Relaxed surfaces of K2NiH5 (P4/mmm)

Miller indices refer to the conventional cell with roughly a = 5.5 Å, c = 7.6 Å. A slab's termination, or an adsorbate's site, needn't be the most stable one. Unless it was free, the lattice is the bulk crystal's, which may come from another functional.

A (101) slab (30 H, 12 K and 6 Ni atoms), relaxed in r2SCAN:
48
Lattice="5.6397 0 0 0 9.5435 0 0 0 27.0148" pbc="T T F"
K 2.82 4.594 7.827
H 0 5.016 8.047
K 0 9.472 7.961
H 1.749 2.079 8.061
H 3.89 2.079 8.061
H 1.049 6.83 8.095
H 4.591 6.83 8.095
Ni 2.82 1.445 8.934
Ni 0 6.202 8.956
H 1.744 0.811 9.806
H 3.896 0.811 9.806
H 1.07 5.566 9.804
H 4.57 5.566 9.804
H 0 7.409 9.846
K 0 2.945 10.063
K 2.82 7.805 10.152
K 2.82 1.275 12.317
K 0 6.15 12.406
H 0 1.673 12.622
H 1.746 8.289 12.645
H 3.894 8.289 12.645
H 1.061 3.506 12.654
H 4.579 3.506 12.654
Ni 0 2.878 13.507
Ni 2.82 7.65 13.507
H 1.061 2.25 14.361
H 4.579 2.25 14.361
H 0 4.083 14.393
H 1.746 7.01 14.37
H 3.894 7.01 14.37
K 0 9.15 14.609
K 2.82 4.481 14.698
K 2.82 7.494 16.863
K 0 2.811 16.951
H 1.07 0.19 17.211
H 4.57 0.19 17.211
H 1.744 4.945 17.209
H 3.896 4.945 17.209
H 0 7.89 17.169
Ni 2.82 4.311 18.081
Ni 0 9.098 18.059
H 1.049 8.47 18.92
H 4.591 8.47 18.92
H 0 0.741 18.968
H 1.749 3.677 18.954
H 3.89 3.677 18.954
K 0 5.828 19.053
K 2.82 1.163 19.188

A (201) slab (40 H, 16 K and 8 Ni atoms), relaxed in r2SCAN with the first 25 atoms held:
64
Lattice="5.6397 0 0 0 16.3981 0 0 0 26.8312" pbc="T T F"
Ni 0 5.29 11.423
H 1.746 1.075 11.739
H 3.894 1.075 11.739
H 0 6.694 11.938
K 2.82 7.161 12.109
K 0 15.36 12.109
H 1.06 4.925 12.419
H 4.58 4.925 12.419
Ni 2.82 0.705 12.747
H 1.06 12.884 13.076
H 4.58 12.884 13.076
K 0 2.448 13.386
K 2.82 10.647 13.386
H 0 11.115 13.557
H 1.746 0.336 13.756
H 3.894 0.336 13.756
Ni 0 12.519 14.071
H 1.746 8.304 14.387
H 3.894 8.304 14.387
H 0 13.923 14.585
K 0 6.191 14.757
K 2.82 14.39 14.757
H 1.06 12.154 15.067
H 4.58 12.154 15.067
Ni 2.82 7.934 15.395
H 1.007 14.666 7.89
H 4.633 14.666 7.89
K 2.82 12.488 8.146
H 0 12.925 8.359
Ni 0 14.311 8.916
H 1.756 10.147 9.073
H 3.884 10.147 9.073
H 0 15.747 9.363
K 0 8.125 9.531
K 2.82 16.016 9.508
H 1.092 13.949 9.908
H 4.547 13.949 9.908
Ni 2.82 9.809 10.1
H 1.047 5.653 10.42
H 4.592 5.653 10.42
K 0 11.56 10.769
K 2.82 3.52 10.866
H 0 3.891 10.887
H 1.739 9.473 11.122
H 3.901 9.473 11.122
H 1.074 3.788 15.696
H 4.566 3.788 15.696
K 0 9.595 15.896
K 2.82 1.553 15.997
H 0 2.016 16.183
H 1.754 7.571 16.414
H 3.886 7.571 16.414
Ni 0 3.424 16.688
H 1.72 15.661 16.919
H 3.919 15.661 16.919
H 0 4.82 17.229
K 2.82 5.24 17.381
K 0 13.697 17.373
H 1.044 3.062 17.693
H 4.596 3.062 17.693
Ni 2.82 15.31 17.929
K 0 0.6 18.601
H 1.785 14.951 18.968
H 3.855 14.951 18.968

A (112) slab (40 H, 16 K and 8 Ni atoms), relaxed in r2SCAN:
64
Lattice="7.9757 0 0 0 11.0853 0 0 0 26.0208" pbc="T T F"
H 0 0.93 7.936
H 0 4.337 7.886
H 0 6.356 7.913
K 1.875 2.538 8.854
K 6.101 2.538 8.854
H 1.501 5.337 8.94
H 6.475 5.337 8.94
H 1.524 10.913 8.922
H 6.452 10.913 8.922
Ni 0 5.331 8.987
K 1.835 8.149 8.958
K 6.14 8.149 8.958
Ni 0 10.903 8.953
H 0 4.228 10.029
H 0 9.771 9.986
H 0 6.396 10.058
H 3.988 9.044 10.418
H 3.988 1.435 10.488
H 3.988 3.552 10.531
Ni 3.988 8.014 11.544
H 2.489 2.471 11.587
Ni 3.988 2.471 11.572
H 5.486 2.471 11.587
H 2.47 8.013 11.567
H 5.505 8.013 11.567
K 1.995 10.74 11.59
K 5.98 10.74 11.59
K 1.994 5.287 11.7
K 5.982 5.287 11.7
H 3.988 1.395 12.614
H 3.988 3.506 12.648
H 3.988 6.982 12.652
H 0 0.691 13.406
H 0 6.19 13.369
H 0 9.666 13.372
K 1.994 7.884 14.321
K 5.982 7.884 14.321
K 1.992 2.432 14.431
K 5.983 2.432 14.431
Ni 0 10.701 14.449
H 1.498 10.701 14.434
H 6.477 10.701 14.434
Ni 0 5.158 14.477
H 1.518 5.159 14.454
H 6.458 5.159 14.454
H 0 0.651 15.533
H 0 9.62 15.49
H 0 4.128 15.603
H 3.988 3.401 16.035
H 3.988 6.776 15.963
H 3.988 8.943 15.992
Ni 3.988 7.84 17.034
H 2.464 2.259 17.099
Ni 3.988 2.269 17.067
H 5.511 2.259 17.099
K 2.153 5.022 17.062
K 5.823 5.022 17.062
H 2.487 7.835 17.08
H 5.489 7.835 17.08
K 2.113 10.634 17.167
K 5.863 10.634 17.167
H 3.988 1.156 18.085
H 3.988 6.816 18.107
H 3.988 8.835 18.134

A (100) slab (20 H, 8 K and 4 Ni atoms), relaxed in r2SCAN with the first 12 atoms held:
32
Lattice="5.6397 0 0 0 7.6989 0 0 0 26.1535" pbc="T T F"
K 0 1.993 11.66
Ni 2.82 3.849 11.66
K 0 5.706 11.66
H 1.746 3.849 12.734
H 3.894 3.849 12.734
H 1.06 0 13.42
H 4.58 0 13.42
Ni 0 0 14.48
H 0 1.495 14.48
K 2.82 1.993 14.48
K 2.82 5.706 14.48
H 0 6.203 14.48
H 1.004 0 7.904
H 4.636 0 7.904
H 0 1.497 8.928
K 2.82 1.839 8.949
K 2.82 5.86 8.949
H 0 6.202 8.928
Ni 0 0 8.99
H 1.091 0 10.048
H 4.549 0 10.048
H 1.749 3.849 10.574
H 3.891 3.849 10.574
H 1.061 0 15.549
H 4.579 0 15.549
H 1.719 3.849 16.108
H 3.92 3.849 16.108
K 0 2.114 17.215
Ni 2.82 3.849 17.176
K 0 5.585 17.215
H 1.789 3.849 18.276
H 3.85 3.849 18.276
